Relaxed structures from a DFT study of the reaction Si2H6(g) → SiH3* + SiH3* (dissociative adsorption) at two bonded surface atoms (bare Si and bare Si) on otherwise H-covered Si(110)

They can include metastable forms and reference structures, such as a clean host or a free molecule. Learned potentials proposed many of the starting structures, and made any amorphous part.

A slab (H28Si62), relaxed in r2SCAN+rVV10 with the first 24 atoms held:
90
Lattice="11.5311 0 0 0 10.8716 0 0 0 27.5" pbc="T T F"
H 0 0.499 6
H 3.844 0.499 6
H 7.687 0.499 6
H 1.922 3.578 6
H 5.766 3.578 6
H 9.609 3.578 6
H 0 5.934 6
H 3.844 5.934 6
H 7.687 5.934 6
H 1.922 9.014 6
H 5.766 9.014 6
H 9.609 9.014 6
Si 0 1.359 7.217
Si 3.844 1.359 7.217
Si 7.687 1.359 7.217
Si 1.922 2.718 7.217
Si 5.766 2.718 7.217
Si 9.609 2.718 7.217
Si 0 6.795 7.217
Si 3.844 6.795 7.217
Si 7.687 6.795 7.217
Si 1.922 8.154 7.217
Si 5.766 8.154 7.217
Si 9.609 8.154 7.217
Si 0 -0.001 9.13
Si 3.843 0.003 9.134
Si 1.923 4.074 9.131
Si 5.766 4.082 9.127
Si 9.612 4.079 9.129
Si 0.005 5.436 9.132
Si 3.84 5.436 9.129
Si 7.689 5.436 9.131
Si 1.923 9.515 9.129
Si 5.762 9.514 9.13
Si 9.61 9.514 9.129
Si 7.686 10.869 9.127
Si 7.688 1.357 11.046
Si 1.928 2.716 11.049
Si 5.756 2.706 11.036
Si 9.613 2.712 11.042
Si 3.838 6.802 11.042
Si 7.683 6.799 11.047
Si 9.612 8.149 11.045
Si 3.839 1.341 11.07
Si 0.006 1.356 11.05
Si 0.007 6.797 11.052
Si 1.924 8.169 11.056
Si 5.761 8.158 11.052
Si 5.752 4.11 12.943
Si 7.692 10.842 12.948
Si 0.01 0.002 12.975
Si 3.862 0.052 13.043
Si 1.919 4.054 12.98
Si 9.613 4.077 12.955
Si 0.009 5.43 12.966
Si 3.817 5.444 12.959
Si 7.696 5.435 12.966
Si 1.947 9.533 12.978
Si 5.749 9.515 12.973
Si 9.627 9.506 12.965
Si 5.6 2.44 14.583
Si 7.677 1.364 14.844
Si 0.017 1.382 14.878
Si 2.001 2.654 14.864
Si 9.608 2.712 14.862
Si 0.007 6.798 14.875
Si 3.838 6.809 14.872
Si 7.689 6.805 14.871
Si 5.766 8.145 14.884
Si 9.616 8.141 14.876
Si 1.919 8.155 14.882
Si 3.788 1.124 15.167
H 5.668 3.669 15.925
H 7.611 0.514 16.074
H 11.519 0.502 16.088
H 1.95 3.553 16.065
H 9.59 3.588 16.074
H 0.007 5.929 16.093
H 3.831 5.921 16.078
H 7.697 5.923 16.083
H 1.912 9.006 16.111
H 5.777 9.003 16.108
H 9.608 9.015 16.09
Si 6.002 3.607 17.441
H 7.474 3.453 17.495
H 5.615 4.97 17.885
H 5.371 0.575 18.238
H 3.383 2.026 18.339
Si 4.842 1.916 18.562
H 5.135 2.222 19.992

A slab (H28Si62), relaxed in r2SCAN+rVV10 with the first 24 atoms held:
90
Lattice="11.5311 0 0 0 10.8716 0 0 0 27.5" pbc="T T F"
H 0 0.499 6
H 3.844 0.499 6
H 7.687 0.499 6
H 1.922 3.578 6
H 5.766 3.578 6
H 9.609 3.578 6
H 0 5.934 6
H 3.844 5.934 6
H 7.687 5.934 6
H 1.922 9.014 6
H 5.766 9.014 6
H 9.609 9.014 6
Si 0 1.359 7.217
Si 3.844 1.359 7.217
Si 7.687 1.359 7.217
Si 1.922 2.718 7.217
Si 5.766 2.718 7.217
Si 9.609 2.718 7.217
Si 0 6.795 7.217
Si 3.844 6.795 7.217
Si 7.687 6.795 7.217
Si 1.922 8.154 7.217
Si 5.766 8.154 7.217
Si 9.609 8.154 7.217
Si 3.843 0.003 9.135
Si 1.922 4.074 9.131
Si 5.766 4.082 9.127
Si 9.612 4.079 9.129
Si 0.005 5.438 9.132
Si 3.841 5.435 9.127
Si 7.689 5.436 9.131
Si 1.923 9.516 9.129
Si 5.762 9.514 9.13
Si 9.609 9.513 9.13
Si 0 10.87 9.129
Si 7.686 10.868 9.127
Si 0.005 1.355 11.049
Si 7.688 1.356 11.046
Si 1.928 2.714 11.048
Si 5.756 2.704 11.036
Si 9.613 2.711 11.041
Si 3.839 6.803 11.037
Si 7.682 6.798 11.049
Si 9.611 8.149 11.047
Si 3.84 1.34 11.073
Si 0.008 6.799 11.053
Si 1.926 8.172 11.058
Si 5.761 8.159 11.053
Si 5.749 4.102 12.946
Si 3.817 5.439 12.947
Si 0.011 0.001 12.974
Si 1.919 4.05 12.98
Si 9.613 4.076 12.953
Si 0.009 5.428 12.965
Si 7.693 5.429 12.966
Si 1.952 9.537 12.981
Si 5.748 9.517 12.975
Si 9.626 9.507 12.965
Si 7.69 10.845 12.95
Si 3.867 0.062 13.054
Si 5.594 2.441 14.595
Si 7.675 1.37 14.848
Si 0.019 1.381 14.876
Si 2.005 2.651 14.866
Si 9.612 2.711 14.858
Si 0.006 6.795 14.873
Si 3.837 6.806 14.856
Si 7.69 6.803 14.869
Si 5.765 8.141 14.884
Si 9.617 8.139 14.875
Si 1.918 8.153 14.882
Si 3.788 1.115 15.196
H 5.644 3.728 15.916
H 3.823 5.897 16.047
H 7.613 0.518 16.076
H 11.517 0.5 16.085
H 1.939 3.554 16.063
H 9.6 3.591 16.067
H 0.006 5.928 16.091
H 7.7 5.921 16.082
H 1.916 8.996 16.115
H 5.771 8.997 16.108
H 9.607 9.01 16.091
Si 6.076 3.608 17.401
H 7.555 3.56 17.382
H 5.516 2.318 17.868
H 5.641 6.728 17.926
H 3.739 5.364 18.623
Si 5.215 5.456 18.554
H 5.78 5.366 19.926

A slab (H28Si62), relaxed in r2SCAN+rVV10 with the first 24 atoms held:
90
Lattice="11.5311 0 0 0 10.8716 0 0 0 27.5" pbc="T T F"
H 0 0.499 6
H 3.844 0.499 6
H 7.687 0.499 6
H 1.922 3.578 6
H 5.766 3.578 6
H 9.609 3.578 6
H 0 5.934 6
H 3.844 5.934 6
H 7.687 5.934 6
H 1.922 9.014 6
H 5.766 9.014 6
H 9.609 9.014 6
Si 0 1.359 7.217
Si 3.844 1.359 7.217
Si 7.687 1.359 7.217
Si 1.922 2.718 7.217
Si 5.766 2.718 7.217
Si 9.609 2.718 7.217
Si 0 6.795 7.217
Si 3.844 6.795 7.217
Si 7.687 6.795 7.217
Si 1.922 8.154 7.217
Si 5.766 8.154 7.217
Si 9.609 8.154 7.217
Si 3.843 0.006 9.139
Si 1.924 4.073 9.129
Si 5.764 4.08 9.133
Si 9.612 4.081 9.128
Si 0.007 5.435 9.13
Si 3.841 5.435 9.13
Si 7.687 5.435 9.131
Si 1.924 9.516 9.13
Si 5.761 9.514 9.129
Si 9.61 9.513 9.128
Si 0.001 10.87 9.129
Si 7.685 10.868 9.122
Si 0.005 1.358 11.047
Si 7.69 1.361 11.034
Si 1.928 2.717 11.047
Si 9.614 2.716 11.041
Si 0.011 6.795 11.048
Si 3.84 6.798 11.045
Si 7.681 6.798 11.048
Si 9.615 8.141 11.038
Si 5.758 8.157 11.05
Si 3.84 1.343 11.081
Si 5.757 2.708 11.052
Si 1.927 8.169 11.057
Si 7.699 10.829 12.915
Si 1.918 4.056 12.976
Si 5.755 4.11 12.97
Si 9.614 4.081 12.956
Si 0.01 5.433 12.965
Si 3.819 5.444 12.968
Si 7.697 5.44 12.97
Si 1.948 9.537 12.978
Si 5.746 9.522 12.965
Si 9.631 9.494 12.954
Si 0.006 10.87 12.967
Si 3.858 0.059 13.061
Si 5.625 2.428 14.605
Si 7.697 1.331 14.808
Si 0.01 1.375 14.869
Si 1.984 2.656 14.858
Si 9.602 2.706 14.855
Si 0.009 6.8 14.875
Si 3.842 6.828 14.87
Si 7.69 6.81 14.876
Si 9.618 8.142 14.875
Si 1.917 8.164 14.883
Si 5.773 8.158 14.875
Si 3.782 1.139 15.187
H 7.666 0.458 16.019
H 5.973 3.445 16.04
H 1.884 3.561 16.049
H 11.515 0.497 16.08
H 9.551 3.562 16.082
H 0.008 5.929 16.091
H 7.683 5.928 16.087
H 3.849 5.955 16.085
H 1.908 9.017 16.11
H 5.783 9.017 16.098
H 9.615 9.024 16.083
H 3.928 3.919 17.21
Si 5.293 3.407 17.445
H 6.077 0.291 17.685
H 6.11 4.446 18.13
Si 5.344 1.3 18.476
H 3.952 0.881 18.752
H 6.043 1.509 19.774
